MgTiAu4 (Cmmm)

The starting structure is a guess, made by putting other elements into another crystal's structure, and relaxing or resizing it with learned potentials.

VASP relaxed the cell in r2SCAN, with PBE PAW potentials (Mg, Ti_sv, Au), a 450 eV cutoff, Gaussian smearing of 0.1 eV. That geometry also served for the hybrid HSE06 (VASP). A copy was also relaxed with PBEsol (VASP) and the machine-learned potential MACE-MPA-0.

Computing times, on virtual CPUs of a shared AMD EPYC server
Method | k-points | One run
r2SCAN (VASP) | 9×9×8 | not given
r2SCAN (GPAW) | 9×9×8 | 3.1 min on 8 CPUs
PBEsol (VASP) | 9×9×8 | not given
OFR2 (VASP) | 9×9×8 | not given
MS-PBEl (VASP) | 9×9×8 | not given
HSE06 (VASP) | 8×8×8 | not given
MACE-MPA-0 | n/a | under 1 s on 1 CPU
PBEsol+DMFT (w2dynamics) | 8×8×8 | not given
One run is the wall time to compute the 6-atom cell from scratch, at fixed geometry with those k-points, plus any analysis of its bands, orbitals and charges, which differs between methods. HSE06 (VASP) takes its exact exchange from every second k-point along each axis. DMFT's k-points and times are for primitive cells, which can have fewer atoms, and one run covers its bands and all the iterations of its loop.

HSE06 tends to make a metal's bands too wide and its moments too large, so a GGA is often nearer to measurement. The density of states is a broadened average over interpolated bands, and can be 20% or more from the value at the Fermi level itself.

The crystal is orthorhombic (Cmmm). Its primitive cell in extended XYZ format, in Å:
6
Lattice="2.4197 -4.3412 0.0157 2.4197 4.3412 0.0157 -0.0315 0 4.8622" pbc="T T T"
Mg 0 0 0
Ti 2.404 0 2.447
Au 2.42 -1.386 0.016
Au 2.42 1.386 0.016
Au 2.404 -2.929 2.447
Au 2.404 2.929 2.447

Property | Method and value
Formation energy (eV/atom) | r2SCAN gives −0.525, PBEsol gives −0.514, MACE-MPA-0 gives −0.470
Volume per atom (Å³) | r2SCAN gives 17.03, PBEsol gives 16.65, MACE-MPA-0 gives 17.44
Bulk modulus (GPa) | PBEsol gives 149, MACE-MPA-0 gives 136
Density of states at E_F (states/eV per atom) | r2SCAN gives 0.35, HSE06 gives 0.26, PBEsol gives 0.38
Shear modulus (GPa) | PBEsol gives 46, MACE-MPA-0 gives 48
Debye temperature from elasticity (K) | PBEsol gives 236, MACE-MPA-0 gives 242

It has no band gap in r2SCAN, and the states at the Fermi level are mainly Ti d and Au p. It has none in HSE06 either. The force field EAM has no result, as it relaxes the parent to another structure. Dynamical mean-field theory (PBEsol+DMFT in w2dynamics; U = 3.7 eV and J = 0.57 eV on Ti d) describes the paramagnet at 600 K. Such results depend on U and J. The paramagnet is a Fermi liquid. It has a mass enhancement of 1.1 and no large unscreened d moment.

At 0 K, PBEsol finds no imaginary vibration at the zone centre.